Relaxed surfaces of Ir3Si5 (P21/c)

Miller indices refer to the conventional cell with roughly a = 6.4 Å, b = 14.2 Å, c = 11.6 Å, beta = 116.5°. A slab's termination, or an adsorbate's site, needn't be the most stable one. Unless it was free, the lattice is the bulk crystal's, which may come from another functional.

A (10-1) slab (48 Ir and 80 Si atoms), relaxed in r2SCAN:
128
Lattice="10.4241 0 0 0 14.2238 0 0 0 26.7399" pbc="T T F"
Si 8.674 10.598 7.424
Si 3.057 12.736 7.379
Si 7.048 7.265 7.528
Si 4.17 9.509 7.519
Ir 6.471 9.453 7.75
Si 0.612 6.869 8.008
Si 6.703 13.394 7.981
Si 10.11 0.648 8.058
Ir 9.122 8.389 8.091
Si 4.198 2.099 8.189
Si 8.04 4.142 8.204
Ir 2.151 0.618 8.339
Ir 9.005 12.716 8.333
Ir 2.373 10.63 8.415
Ir 4.983 11.817 8.552
Si 0.943 12.563 8.593
Si 3.949 5.499 8.659
Ir 2.571 3.536 8.929
Ir 10.33 4.696 8.874
Ir 2.706 7.661 8.981
Ir 6.174 1.246 9.13
Ir 6.279 5.676 9.097
Si 4.355 14.005 9.094
Si 8.681 6.32 9.178
Si 5.17 7.918 9.151
Si 0.67 9.252 9.17
Si 7.147 11.183 9.313
Ir 8.921 2.322 9.431
Si 8.234 0.131 9.84
Si 0.844 2.18 9.782
Si 1.817 5.584 9.935
Si 6.619 3.445 10.031
Si 3.771 10.689 10.348
Si 8.658 8.675 10.39
Si 9.57 12.039 10.533
Si 2.181 14.043 10.532
Ir 1.498 11.869 10.924
Si 3.284 3.11 11.105
Si 6.127 0.164 11.233
Si 9.832 4.894 11.2
Si 5.246 6.237 11.203
Si 1.867 7.921 11.182
Ir 4.277 12.892 11.279
Ir 7.764 6.486 11.411
Ir 4.225 8.526 11.379
Ir 7.917 10.698 11.526
Ir 0.127 9.451 11.63
Si 9.483 1.607 11.687
Si 6.564 8.72 11.798
Ir 5.469 2.346 11.9
Ir 8.11 3.577 12.048
Ir 1.398 1.437 12.155
Ir 8.298 13.614 12.162
Si 3.745 0.8 12.322
Ir 1.342 5.799 12.293
Si 9.908 7.286 12.291
Si 6.213 12.009 12.444
Si 0.353 13.354 12.388
Si 2.332 10.208 12.46
Ir 4.103 4.76 12.692
Si 3.423 6.954 13.03
Si 7.384 1.536 13.125
Si 6.489 4.958 13.074
Si 1.846 3.598 13.205
Si 9.359 10.626 13.535
Si 3.82 12.688 13.615
Si 7.781 7.269 13.71
Si 4.715 9.266 13.665
Ir 7.101 9.463 14.047
Si 4.991 2.215 14.296
Si 8.873 4.016 14.28
Si 0.428 0.869 14.352
Si 1.297 6.938 14.449
Ir 9.862 8.425 14.447
Si 7.459 13.424 14.418
Ir 2.906 0.61 14.578
Ir 9.807 12.787 14.585
Ir 3.095 10.647 14.692
Ir 5.736 11.878 14.84
Si 4.64 5.503 14.942
Ir 0.654 4.772 15.11
Si 1.722 12.617 15.053
Ir 3.288 3.526 15.213
Ir 3.441 7.738 15.329
Ir 6.98 5.697 15.361
Ir 6.928 1.332 15.461
Si 5.959 7.986 15.536
Si 1.373 9.33 15.54
Si 5.078 14.06 15.507
Si 9.338 6.302 15.558
Si 7.92 11.114 15.634
Ir 9.707 2.355 15.816
Si 9.024 0.181 16.208
Si 1.635 2.185 16.207
Si 2.547 5.549 16.349
Si 7.433 3.534 16.392
Si 4.586 10.779 16.709
Si 9.387 8.64 16.805
Si 2.971 14.093 16.9
Si 10.361 12.044 16.957
Ir 2.284 11.902 17.309
Si 4.058 3.041 17.427
Si 6.85 0.219 17.646
Si 0.11 4.971 17.57
Si 6.035 6.306 17.588
Si 2.523 7.903 17.562
Ir 4.926 8.548 17.643
Ir 5.031 12.978 17.61
Ir 8.498 6.563 17.759
Ir 8.634 10.688 17.81
Ir 0.874 9.528 17.866
Si 10.262 1.661 18.147
Si 7.256 8.725 18.081
Ir 6.221 2.406 18.188
Ir 8.832 3.594 18.325
Ir 2.199 1.508 18.407
Ir 9.053 13.606 18.401
Si 3.165 10.082 18.536
Ir 2.083 5.835 18.649
Si 7.007 12.125 18.551
Si 0.168 7.355 18.732
Si 1.094 13.576 18.682
Si 4.502 0.829 18.759
Ir 4.734 4.771 18.99
Si 7.035 4.715 19.221
Si 4.156 6.959 19.212
Si 2.53 3.625 19.316
Si 8.147 1.488 19.361

A (10-1) slab with H added as an adsorbate (1 H, 48 Ir and 80 Si atoms), relaxed in r2SCAN with the first 64 atoms held:
129
Lattice="10.4241 0 0 0 14.2238 0 0 0 26.7399" pbc="T T F"
Si 3.057 12.736 6.129
Si 8.674 10.598 6.174
Si 7.048 7.265 6.278
Si 4.17 9.509 6.269
Ir 6.471 9.453 6.5
Si 6.703 13.394 6.731
Si 10.11 0.648 6.808
Si 0.612 6.869 6.758
Ir 9.122 8.389 6.841
Si 4.198 2.099 6.939
Si 8.04 4.142 6.954
Ir 2.151 0.618 7.089
Ir 9.005 12.716 7.083
Ir 2.373 10.63 7.165
Ir 4.983 11.817 7.302
Si 0.943 12.563 7.343
Si 3.949 5.499 7.409
Ir 10.33 4.696 7.624
Ir 2.571 3.536 7.679
Ir 2.706 7.661 7.731
Ir 6.279 5.676 7.847
Si 4.355 14.005 7.844
Ir 6.174 1.246 7.88
Si 8.681 6.32 7.928
Si 5.17 7.918 7.901
Si 0.67 9.252 7.92
Si 7.147 11.183 8.063
Ir 8.921 2.322 8.181
Si 0.844 2.18 8.532
Si 8.234 0.131 8.59
Si 1.817 5.584 8.685
Si 6.619 3.445 8.781
Si 8.658 8.675 9.14
Si 3.771 10.689 9.098
Si 9.57 12.039 9.283
Si 2.181 14.043 9.282
Ir 1.498 11.869 9.674
Si 3.284 3.11 9.855
Si 1.867 7.921 9.932
Si 6.127 0.164 9.983
Si 9.832 4.894 9.95
Si 5.246 6.237 9.953
Ir 4.277 12.892 10.029
Ir 4.225 8.526 10.129
Ir 7.764 6.486 10.161
Ir 7.917 10.698 10.276
Si 9.483 1.607 10.437
Ir 0.127 9.451 10.38
Si 6.564 8.72 10.548
Ir 5.469 2.346 10.65
Ir 8.11 3.577 10.798
Ir 1.398 1.437 10.905
Ir 8.298 13.614 10.912
Ir 1.342 5.799 11.043
Si 9.908 7.286 11.041
Si 3.745 0.8 11.072
Si 0.353 13.354 11.138
Si 2.332 10.208 11.21
Si 6.213 12.009 11.194
Ir 4.103 4.76 11.442
Si 6.489 4.958 11.824
Si 3.423 6.954 11.78
Si 7.384 1.536 11.875
Si 1.846 3.598 11.955
Si 9.357 10.628 12.283
Si 4.717 9.265 12.418
Si 3.823 12.691 12.367
Si 7.781 7.268 12.46
Ir 7.101 9.461 12.795
Si 8.868 4.008 13.034
Si 0.431 0.868 13.105
Si 4.993 2.213 13.051
Si 1.296 6.941 13.197
Ir 9.862 8.428 13.195
Si 7.457 13.421 13.169
Ir 2.91 0.61 13.331
Ir 9.811 12.788 13.328
Ir 3.094 10.645 13.44
Ir 5.733 11.872 13.586
Si 4.643 5.5 13.693
Si 1.724 12.618 13.801
Ir 0.652 4.775 13.851
Ir 3.285 3.527 13.963
Ir 6.979 5.697 14.11
Ir 3.444 7.735 14.078
Ir 6.932 1.329 14.216
Si 9.337 6.306 14.3
Si 5.962 7.983 14.289
Si 1.374 9.327 14.286
Si 5.085 14.056 14.269
Si 7.917 11.116 14.383
Ir 9.716 2.354 14.579
Si 9.015 0.18 14.95
Si 1.639 2.182 14.961
Si 7.417 3.533 15.142
Si 2.548 5.551 15.094
Si 4.604 10.781 15.458
Si 9.379 8.647 15.555
Si 10.364 12.029 15.688
Si 2.969 14.089 15.654
Ir 2.284 11.891 16.051
Si 4.061 3.043 16.178
Si 0.116 4.981 16.299
Si 2.529 7.906 16.311
Si 6.858 0.215 16.444
Si 6.045 6.3 16.357
Ir 4.933 8.542 16.393
Ir 5.02 12.982 16.371
Ir 8.505 6.556 16.503
Ir 0.874 9.525 16.614
Ir 8.626 10.698 16.557
Si 7.265 8.729 16.84
Si 10.24 1.644 16.898
Ir 6.218 2.405 16.931
Ir 8.831 3.621 17.058
Ir 9.043 13.572 17.119
Ir 2.188 1.502 17.16
Si 3.176 10.083 17.27
Si 6.999 12.12 17.322
Ir 2.077 5.837 17.395
Si 1.076 13.568 17.418
Si 4.505 0.837 17.521
Si 0.167 7.354 17.467
Ir 4.724 4.775 17.751
Si 7.015 4.658 17.996
Si 4.153 6.96 17.961
Si 2.508 3.629 18.052
Si 8.141 1.516 18.156
H 8.277 1.466 19.634

A (10-1) slab with H added as an adsorbate (1 H, 48 Ir and 80 Si atoms), relaxed in r2SCAN with the first 64 atoms held:
129
Lattice="10.4241 0 0 0 14.2238 0 0 0 26.7399" pbc="T T F"
Si 3.057 12.736 6.129
Si 8.674 10.598 6.174
Si 7.048 7.265 6.278
Si 4.17 9.509 6.269
Ir 6.471 9.453 6.5
Si 6.703 13.394 6.731
Si 10.11 0.648 6.808
Si 0.612 6.869 6.758
Ir 9.122 8.389 6.841
Si 4.198 2.099 6.939
Si 8.04 4.142 6.954
Ir 2.151 0.618 7.089
Ir 9.005 12.716 7.083
Ir 2.373 10.63 7.165
Ir 4.983 11.817 7.302
Si 0.943 12.563 7.343
Si 3.949 5.499 7.409
Ir 10.33 4.696 7.624
Ir 2.571 3.536 7.679
Ir 2.706 7.661 7.731
Ir 6.279 5.676 7.847
Si 4.355 14.005 7.844
Ir 6.174 1.246 7.88
Si 8.681 6.32 7.928
Si 5.17 7.918 7.901
Si 0.67 9.252 7.92
Si 7.147 11.183 8.063
Ir 8.921 2.322 8.181
Si 0.844 2.18 8.532
Si 8.234 0.131 8.59
Si 1.817 5.584 8.685
Si 6.619 3.445 8.781
Si 8.658 8.675 9.14
Si 3.771 10.689 9.098
Si 9.57 12.039 9.283
Si 2.181 14.043 9.282
Ir 1.498 11.869 9.674
Si 3.284 3.11 9.855
Si 1.867 7.921 9.932
Si 6.127 0.164 9.983
Si 9.832 4.894 9.95
Si 5.246 6.237 9.953
Ir 4.277 12.892 10.029
Ir 4.225 8.526 10.129
Ir 7.764 6.486 10.161
Ir 7.917 10.698 10.276
Si 9.483 1.607 10.437
Ir 0.127 9.451 10.38
Si 6.564 8.72 10.548
Ir 5.469 2.346 10.65
Ir 8.11 3.577 10.798
Ir 1.398 1.437 10.905
Ir 8.298 13.614 10.912
Ir 1.342 5.799 11.043
Si 9.908 7.286 11.041
Si 3.745 0.8 11.072
Si 0.353 13.354 11.138
Si 2.332 10.208 11.21
Si 6.213 12.009 11.194
Ir 4.103 4.76 11.442
Si 6.489 4.958 11.824
Si 3.423 6.954 11.78
Si 7.384 1.536 11.875
Si 1.846 3.598 11.955
Si 9.359 10.629 12.286
Si 4.717 9.266 12.414
Si 3.821 12.687 12.364
Si 7.782 7.27 12.458
Ir 7.104 9.465 12.798
Si 4.995 2.218 13.044
Si 8.883 4.01 13.028
Si 0.425 0.885 13.113
Si 1.298 6.941 13.197
Ir 9.864 8.425 13.196
Si 7.463 13.421 13.168
Ir 2.907 0.609 13.328
Ir 9.808 12.792 13.34
Ir 3.096 10.647 13.44
Ir 5.738 11.878 13.59
Si 4.643 5.506 13.689
Si 1.723 12.618 13.801
Ir 0.652 4.774 13.852
Ir 3.29 3.526 13.965
Ir 6.985 5.7 14.112
Ir 3.441 7.739 14.075
Ir 6.934 1.331 14.207
Si 9.335 6.301 14.304
Si 5.961 7.992 14.287
Si 1.372 9.335 14.292
Si 5.08 14.06 14.25
Si 7.923 11.112 14.389
Ir 9.702 2.372 14.613
Si 9.029 0.182 14.966
Si 1.643 2.182 14.967
Si 7.458 3.534 15.128
Si 2.549 5.548 15.093
Si 4.581 10.775 15.462
Si 9.388 8.638 15.555
Si 2.98 14.087 15.648
Si 10.368 12.043 15.712
Ir 2.293 11.898 16.056
Si 4.071 3.039 16.174
Si 0.103 4.967 16.304
Si 6.04 6.322 16.331
Si 2.525 7.904 16.305
Si 6.864 0.21 16.378
Ir 4.929 8.55 16.393
Ir 5.042 12.976 16.356
Ir 8.507 6.562 16.513
Ir 0.876 9.525 16.621
Ir 8.644 10.684 16.567
Si 10.28 1.622 16.916
Ir 6.258 2.419 16.919
Si 7.257 8.719 16.857
Ir 2.224 1.5 17.16
Ir 8.902 3.549 17.244
Ir 9.075 13.61 17.175
Si 3.159 10.078 17.306
Si 7.011 12.116 17.298
Ir 2.084 5.829 17.388
Si 1.116 13.566 17.446
Si 4.53 0.834 17.499
Si 0.178 7.346 17.477
Ir 4.744 4.78 17.73
Si 7.03 4.688 17.922
Si 4.154 6.963 17.957
Si 2.536 3.623 18.067
Si 8.121 1.425 18.151
H 9.811 3.931 18.51

A (10-1) slab with H added as an adsorbate (1 H, 48 Ir and 80 Si atoms), relaxed in r2SCAN with the first 64 atoms held:
129
Lattice="10.4241 0 0 0 14.2238 0 0 0 26.7399" pbc="T T F"
Si 3.057 12.736 6.129
Si 8.674 10.598 6.174
Si 7.048 7.265 6.278
Si 4.17 9.509 6.269
Ir 6.471 9.453 6.5
Si 6.703 13.394 6.731
Si 10.11 0.648 6.808
Si 0.612 6.869 6.758
Ir 9.122 8.389 6.841
Si 4.198 2.099 6.939
Si 8.04 4.142 6.954
Ir 2.151 0.618 7.089
Ir 9.005 12.716 7.083
Ir 2.373 10.63 7.165
Ir 4.983 11.817 7.302
Si 0.943 12.563 7.343
Si 3.949 5.499 7.409
Ir 10.33 4.696 7.624
Ir 2.571 3.536 7.679
Ir 2.706 7.661 7.731
Ir 6.279 5.676 7.847
Si 4.355 14.005 7.844
Ir 6.174 1.246 7.88
Si 8.681 6.32 7.928
Si 5.17 7.918 7.901
Si 0.67 9.252 7.92
Si 7.147 11.183 8.063
Ir 8.921 2.322 8.181
Si 0.844 2.18 8.532
Si 8.234 0.131 8.59
Si 1.817 5.584 8.685
Si 6.619 3.445 8.781
Si 8.658 8.675 9.14
Si 3.771 10.689 9.098
Si 9.57 12.039 9.283
Si 2.181 14.043 9.282
Ir 1.498 11.869 9.674
Si 3.284 3.11 9.855
Si 1.867 7.921 9.932
Si 6.127 0.164 9.983
Si 9.832 4.894 9.95
Si 5.246 6.237 9.953
Ir 4.277 12.892 10.029
Ir 4.225 8.526 10.129
Ir 7.764 6.486 10.161
Ir 7.917 10.698 10.276
Si 9.483 1.607 10.437
Ir 0.127 9.451 10.38
Si 6.564 8.72 10.548
Ir 5.469 2.346 10.65
Ir 8.11 3.577 10.798
Ir 1.398 1.437 10.905
Ir 8.298 13.614 10.912
Ir 1.342 5.799 11.043
Si 9.908 7.286 11.041
Si 3.745 0.8 11.072
Si 0.353 13.354 11.138
Si 2.332 10.208 11.21
Si 6.213 12.009 11.194
Ir 4.103 4.76 11.442
Si 6.489 4.958 11.824
Si 3.423 6.954 11.78
Si 7.384 1.536 11.875
Si 1.846 3.598 11.955
Si 9.353 10.625 12.293
Si 4.717 9.265 12.419
Si 3.81 12.677 12.36
Si 7.788 7.271 12.462
Ir 7.105 9.461 12.803
Si 4.99 2.209 13.046
Si 8.875 4.019 13.028
Si 0.427 0.871 13.096
Si 1.304 6.944 13.201
Ir 9.871 8.426 13.205
Si 7.448 13.41 13.167
Ir 2.905 0.602 13.327
Ir 9.802 12.799 13.319
Ir 3.084 10.633 13.444
Ir 5.719 11.868 13.581
Si 4.646 5.502 13.691
Si 1.715 12.605 13.789
Ir 0.659 4.771 13.85
Ir 3.288 3.521 13.96
Ir 6.987 5.698 14.114
Ir 3.453 7.732 14.08
Ir 6.925 1.327 14.212
Si 9.342 6.298 14.307
Si 5.967 7.992 14.298
Si 5.074 14.048 14.254
Si 1.373 9.333 14.365
Si 7.897 11.108 14.414
Ir 9.71 2.355 14.56
Si 9.018 0.185 14.95
Si 1.64 2.173 14.955
Si 7.431 3.529 15.139
Si 2.555 5.544 15.093
Si 9.396 8.621 15.55
Si 4.559 10.762 15.462
Si 2.966 14.07 15.648
Si 10.315 12.082 15.662
Ir 2.238 11.886 16.046
Si 4.054 3.03 16.175
Si 0.12 4.95 16.297
Si 6.042 6.318 16.343
Si 2.532 7.893 16.312
Si 6.842 0.212 16.393
Ir 4.923 8.546 16.406
Ir 5.029 12.96 16.356
Ir 8.507 6.543 16.521
Ir 8.677 10.663 16.615
Ir 0.849 9.461 16.74
Si 10.265 1.652 16.885
Ir 6.22 2.399 16.934
Si 7.273 8.719 16.895
Ir 8.836 3.585 17.07
Ir 9.054 13.622 17.148
Ir 2.202 1.492 17.153
Si 3.133 10.08 17.316
Si 7.019 12.095 17.262
Ir 2.09 5.81 17.397
Si 1.091 13.558 17.424
Si 4.502 0.811 17.515
Si 0.172 7.281 17.5
Ir 4.741 4.765 17.734
H 9.938 10.19 17.82
Si 7.041 4.721 17.953
Si 4.156 6.948 17.965
Si 8.137 1.485 18.109
Si 2.533 3.606 18.066

A (10-1) slab (48 Ir and 80 Si atoms), relaxed in HSE06+D4 with the first 64 atoms held:
128
Lattice="10.4241 0 0 0 14.2238 0 0 0 26.7399" pbc="T T F"
Si 3.057 12.736 6.129
Si 8.674 10.598 6.174
Si 7.048 7.265 6.278
Si 4.17 9.509 6.269
Ir 6.471 9.453 6.5
Si 6.703 13.394 6.731
Si 10.11 0.648 6.808
Si 0.612 6.869 6.758
Ir 9.122 8.389 6.841
Si 4.198 2.099 6.939
Si 8.04 4.142 6.954
Ir 2.151 0.618 7.089
Ir 9.005 12.716 7.083
Ir 2.373 10.63 7.165
Ir 4.983 11.817 7.302
Si 0.943 12.563 7.343
Si 3.949 5.499 7.409
Ir 10.33 4.696 7.624
Ir 2.571 3.536 7.679
Ir 2.706 7.661 7.731
Ir 6.279 5.676 7.847
Si 4.355 14.005 7.844
Ir 6.174 1.246 7.88
Si 8.681 6.32 7.928
Si 5.17 7.918 7.901
Si 0.67 9.252 7.92
Si 7.147 11.183 8.063
Ir 8.921 2.322 8.181
Si 0.844 2.18 8.532
Si 8.234 0.131 8.59
Si 1.817 5.584 8.685
Si 6.619 3.445 8.781
Si 8.658 8.675 9.14
Si 3.771 10.689 9.098
Si 9.57 12.039 9.283
Si 2.181 14.043 9.282
Ir 1.498 11.869 9.674
Si 3.284 3.11 9.855
Si 1.867 7.921 9.932
Si 6.127 0.164 9.983
Si 9.832 4.894 9.95
Si 5.246 6.237 9.953
Ir 4.277 12.892 10.029
Ir 4.225 8.526 10.129
Ir 7.764 6.486 10.161
Ir 7.917 10.698 10.276
Si 9.483 1.607 10.437
Ir 0.127 9.451 10.38
Si 6.564 8.72 10.548
Ir 5.469 2.346 10.65
Ir 8.11 3.577 10.798
Ir 1.398 1.437 10.905
Ir 8.298 13.614 10.912
Ir 1.342 5.799 11.043
Si 9.908 7.286 11.041
Si 3.745 0.8 11.072
Si 0.353 13.354 11.138
Si 2.332 10.208 11.21
Si 6.213 12.009 11.194
Ir 4.103 4.76 11.442
Si 6.489 4.958 11.824
Si 3.423 6.954 11.78
Si 7.384 1.536 11.875
Si 1.846 3.598 11.955
Si 9.372 10.655 12.239
Si 3.807 12.69 12.33
Si 7.772 7.291 12.422
Si 4.721 9.296 12.381
Ir 7.112 9.49 12.771
Si 4.997 2.254 13.011
Si 8.894 4.031 12.964
Si 0.395 0.895 13.05
Ir 9.854 8.45 13.138
Si 7.446 13.438 13.138
Si 1.294 6.96 13.164
Ir 2.878 0.627 13.279
Ir 9.794 12.796 13.294
Ir 3.096 10.66 13.411
Ir 5.73 11.89 13.555
Si 4.642 5.51 13.661
Si 1.706 12.634 13.732
Ir 0.653 4.783 13.797
Ir 3.277 3.532 13.898
Ir 3.443 7.762 14.023
Ir 6.973 5.723 14.05
Ir 6.915 1.35 14.162
Si 9.336 6.312 14.227
Si 5.954 8.005 14.218
Si 1.354 9.364 14.192
Si 5.054 14.089 14.177
Si 7.914 11.139 14.333
Ir 9.673 2.382 14.492
Si 9.016 0.206 14.886
Si 1.603 2.21 14.871
Si 7.403 3.561 15.046
Si 2.559 5.542 15.03
Si 4.624 10.772 15.378
Si 9.355 8.658 15.458
Si 10.354 12.038 15.616
Si 2.948 14.092 15.559
Ir 2.273 11.9 15.969
Si 4.048 3.014 16.06
Si 0.089 4.944 16.221
Si 6.002 6.315 16.227
Si 2.482 7.903 16.202
Ir 5.006 12.974 16.249
Si 6.823 0.206 16.296
Ir 4.907 8.553 16.309
Ir 8.464 6.575 16.393
Ir 0.852 9.541 16.498
Ir 8.624 10.695 16.486
Si 7.23 8.736 16.705
Si 10.248 1.689 16.802
Ir 6.198 2.4 16.809
Ir 2.174 1.508 17.044
Ir 8.794 3.6 16.963
Ir 9.031 13.6 17.042
Si 3.151 10.078 17.124
Si 6.978 12.12 17.173
Ir 2.054 5.843 17.291
Si 0.134 7.344 17.336
Si 1.066 13.594 17.306
Si 4.48 0.832 17.383
Ir 4.698 4.778 17.569
Si 6.988 4.698 17.827
Si 4.118 6.954 17.829
Si 2.472 3.63 17.907
Si 8.127 1.493 17.965

A (10-1) slab with H added as an adsorbate (1 H, 48 Ir and 80 Si atoms), relaxed in HSE06+D4 with the first 64 atoms held:
129
Lattice="10.4241 0 0 0 14.2238 0 0 0 26.7399" pbc="T T F"
Si 3.057 12.736 6.129
Si 8.674 10.598 6.174
Si 7.048 7.265 6.278
Si 4.17 9.509 6.269
Ir 6.471 9.453 6.5
Si 6.703 13.394 6.731
Si 10.11 0.648 6.808
Si 0.612 6.869 6.758
Ir 9.122 8.389 6.841
Si 4.198 2.099 6.939
Si 8.04 4.142 6.954
Ir 2.151 0.618 7.089
Ir 9.005 12.716 7.083
Ir 2.373 10.63 7.165
Ir 4.983 11.817 7.302
Si 0.943 12.563 7.343
Si 3.949 5.499 7.409
Ir 10.33 4.696 7.624
Ir 2.571 3.536 7.679
Ir 2.706 7.661 7.731
Ir 6.279 5.676 7.847
Si 4.355 14.005 7.844
Ir 6.174 1.246 7.88
Si 8.681 6.32 7.928
Si 5.17 7.918 7.901
Si 0.67 9.252 7.92
Si 7.147 11.183 8.063
Ir 8.921 2.322 8.181
Si 0.844 2.18 8.532
Si 8.234 0.131 8.59
Si 1.817 5.584 8.685
Si 6.619 3.445 8.781
Si 8.658 8.675 9.14
Si 3.771 10.689 9.098
Si 9.57 12.039 9.283
Si 2.181 14.043 9.282
Ir 1.498 11.869 9.674
Si 3.284 3.11 9.855
Si 1.867 7.921 9.932
Si 6.127 0.164 9.983
Si 9.832 4.894 9.95
Si 5.246 6.237 9.953
Ir 4.277 12.892 10.029
Ir 4.225 8.526 10.129
Ir 7.764 6.486 10.161
Ir 7.917 10.698 10.276
Si 9.483 1.607 10.437
Ir 0.127 9.451 10.38
Si 6.564 8.72 10.548
Ir 5.469 2.346 10.65
Ir 8.11 3.577 10.798
Ir 1.398 1.437 10.905
Ir 8.298 13.614 10.912
Ir 1.342 5.799 11.043
Si 9.908 7.286 11.041
Si 3.745 0.8 11.072
Si 0.353 13.354 11.138
Si 2.332 10.208 11.21
Si 6.213 12.009 11.194
Ir 4.103 4.76 11.442
Si 6.489 4.958 11.824
Si 3.423 6.954 11.78
Si 7.384 1.536 11.875
Si 1.846 3.598 11.955
Si 9.369 10.655 12.241
Si 3.808 12.692 12.332
Si 7.771 7.29 12.423
Si 4.722 9.294 12.384
Ir 7.112 9.487 12.767
Si 4.999 2.251 13.018
Si 8.888 4.027 12.969
Si 0.4 0.892 13.054
Ir 9.853 8.451 13.138
Si 7.443 13.432 13.138
Si 1.294 6.963 13.163
Ir 2.882 0.628 13.281
Ir 9.799 12.797 13.284
Ir 3.095 10.656 13.409
Ir 5.724 11.883 13.549
Si 4.644 5.507 13.663
Si 1.708 12.634 13.731
Ir 0.651 4.785 13.787
Ir 3.274 3.532 13.9
Ir 3.447 7.757 14.022
Ir 6.973 5.719 14.051
Ir 6.923 1.346 14.168
Si 9.335 6.317 14.223
Si 5.96 8.004 14.222
Si 1.353 9.363 14.193
Si 5.063 14.086 14.188
Si 7.904 11.139 14.335
Ir 9.684 2.378 14.502
Si 9.008 0.201 14.875
Si 1.608 2.208 14.877
Si 7.383 3.557 15.047
Si 2.558 5.544 15.025
Si 4.643 10.774 15.38
Si 9.344 8.665 15.462
Si 10.355 12.013 15.593
Si 2.946 14.088 15.562
Ir 2.272 11.891 15.961
Si 4.052 3.018 16.063
Si 0.095 4.961 16.198
Si 6.013 6.311 16.243
Si 2.485 7.906 16.202
Si 6.835 0.205 16.345
Ir 4.913 8.545 16.307
Ir 4.996 12.981 16.257
Ir 8.471 6.561 16.392
Ir 0.851 9.537 16.5
Ir 8.613 10.705 16.483
Si 7.238 8.741 16.728
Si 10.222 1.664 16.794
Ir 6.197 2.403 16.81
Ir 8.798 3.628 16.945
Ir 9.023 13.562 17.007
Ir 2.16 1.499 17.052
Si 3.159 10.078 17.111
Si 6.968 12.112 17.194
Ir 2.048 5.846 17.287
Si 0.131 7.344 17.331
Si 1.045 13.582 17.285
Si 4.483 0.838 17.391
Ir 4.691 4.781 17.58
Si 6.974 4.663 17.846
Si 4.116 6.955 17.828
Si 2.446 3.636 17.893
Si 8.117 1.513 18.019
H 8.258 1.466 19.495
